Relaxed structures: Pm-3m AuZn(110) on Pm-3m RbHgF3(110)

2 cells of AuZn(110) on 1 of RbHgF3(110), with [1-10] along [001]; the film is strained by +2.0% and +2.0% in the plane and −1.8% along its normal. The learned potential PET-MAD placed the film on the substrate, for up to three pairs of terminations. DFT then relaxed up to 6 Å on each side of the interface, with the rest of the substrate held and the rest of the film rigid, and the same atoms of each slab alone.

The interface (12 Au, 21 F, 7 Hg, 7 Rb and 12 Zn atoms), relaxed in r2SCAN+rVV10:
59
Lattice="4.5295 0 0 0 6.4057 0 0 0 48" pbc="T T F"
F 2.263 4.696 7.075
Hg 2.265 2.96 8.21
Rb 0.003 5.846 8.338
F 0.003 2.865 8.718
F 2.268 1.02 9.104
F 2.252 4.531 10.076
Hg 2.265 0.031 11.258
F 0.001 0.178 11.383
Rb 4.522 3.275 11.507
F 2.265 1.601 12.903
F 2.265 4.804 12.903
Rb 0 0 14.505
F 0 3.203 14.505
Hg 2.265 3.203 14.505
F 2.265 1.601 16.106
F 2.265 4.804 16.106
F 0 0 17.708
Hg 2.265 0 17.708
Rb 0 3.203 17.708
F 2.265 1.601 19.309
F 2.265 4.804 19.309
Rb 0 0 20.911
F 0 3.203 20.911
Hg 2.265 3.203 20.911
F 2.265 1.601 22.512
F 2.265 4.804 22.512
Rb 0.05 3.18 23.919
F 0.01 6.398 23.915
Hg 2.263 6.368 24.139
F 2.195 1.691 25.607
F 2.675 4.609 25.646
Rb 4.339 0.193 26.736
Hg 2.844 3.227 27.529
F 0.726 4.456 28.029
F 1.809 0.617 28.423
Zn 1.077 4.307 29.887
Zn 0.935 1.098 30.014
Au 3.333 2.749 30.125
Au 3.37 5.781 30.378
Au 1.085 2.697 32.068
Au 1.13 5.843 32.156
Zn 3.331 1.165 32.265
Zn 3.359 4.162 32.39
Zn 1.566 1.04 34.323
Zn 1.544 4.241 34.36
Au 3.818 5.869 34.405
Au 3.894 2.608 34.458
Zn 3.687 1.036 36.55
Au 1.422 2.637 36.55
Zn 3.687 4.239 36.55
Au 1.422 5.84 36.55
Zn 1.42 1.036 38.72
Au 3.686 2.638 38.688
Zn 1.42 4.239 38.72
Au 3.686 5.841 38.688
Au 1.419 2.636 40.849
Au 1.419 5.839 40.849
Zn 3.683 1.034 40.925
Zn 3.683 4.237 40.925

The slab of Pm-3m RbHgF3(110) alone (21 F, 7 Hg and 7 Rb atoms), relaxed in r2SCAN+rVV10:
35
Lattice="4.5295 0 0 0 6.4057 0 0 0 34.56" pbc="T T F"
F 2.263 4.696 6.645
Hg 2.265 2.96 7.78
Rb 0.003 5.846 7.909
F 0.003 2.865 8.288
F 2.268 1.02 8.674
F 2.252 4.531 9.646
Hg 2.265 0.031 10.828
F 0.001 0.178 10.953
Rb 4.522 3.275 11.077
F 2.265 1.601 12.474
F 2.265 4.804 12.474
Rb 0 0 14.075
F 0 3.203 14.075
Hg 2.265 3.203 14.075
F 2.265 1.601 15.676
F 2.265 4.804 15.676
F 0 0 17.278
Hg 2.265 0 17.278
Rb 0 3.203 17.278
F 2.265 1.601 18.879
F 2.265 4.804 18.879
Rb 0 0 20.481
F 0 3.203 20.481
Hg 2.265 3.203 20.481
F 2.265 1.601 22.082
F 2.265 4.804 22.082
Rb 0.002 3.263 23.465
F 0.002 0.203 23.606
Hg 2.267 0.027 23.721
F 2.27 4.529 24.902
F 2.268 0.991 25.874
F 0.005 2.863 26.234
Rb 0.003 5.828 26.639
Hg 2.269 2.948 26.739
F 2.267 4.671 27.889

The strained slab of Pm-3m AuZn(110) alone (12 Au and 12 Zn atoms), relaxed in r2SCAN+rVV10:
24
Lattice="4.5295 0 0 0 6.4057 0 0 0 24" pbc="T T F"
Zn 1.337 1.022 6.538
Zn 1.336 4.226 6.541
Au 3.603 2.623 6.606
Au 3.601 5.829 6.606
Zn 3.613 1.023 8.724
Zn 3.613 4.226 8.721
Au 1.353 2.624 8.769
Au 1.353 5.827 8.769
Zn 1.402 1.023 10.93
Au 3.673 2.626 10.904
Zn 1.402 4.225 10.93
Au 3.672 5.827 10.904
Zn 3.833 1.023 13.072
Au 1.568 2.624 13.072
Zn 3.833 4.226 13.072
Au 1.568 5.827 13.072
Zn 1.566 1.023 15.242
Au 3.832 2.625 15.21
Zn 1.566 4.226 15.242
Au 3.832 5.828 15.21
Zn 3.829 1.021 17.447
Au 1.565 2.623 17.371
Zn 3.829 4.224 17.447
Au 1.565 5.826 17.371
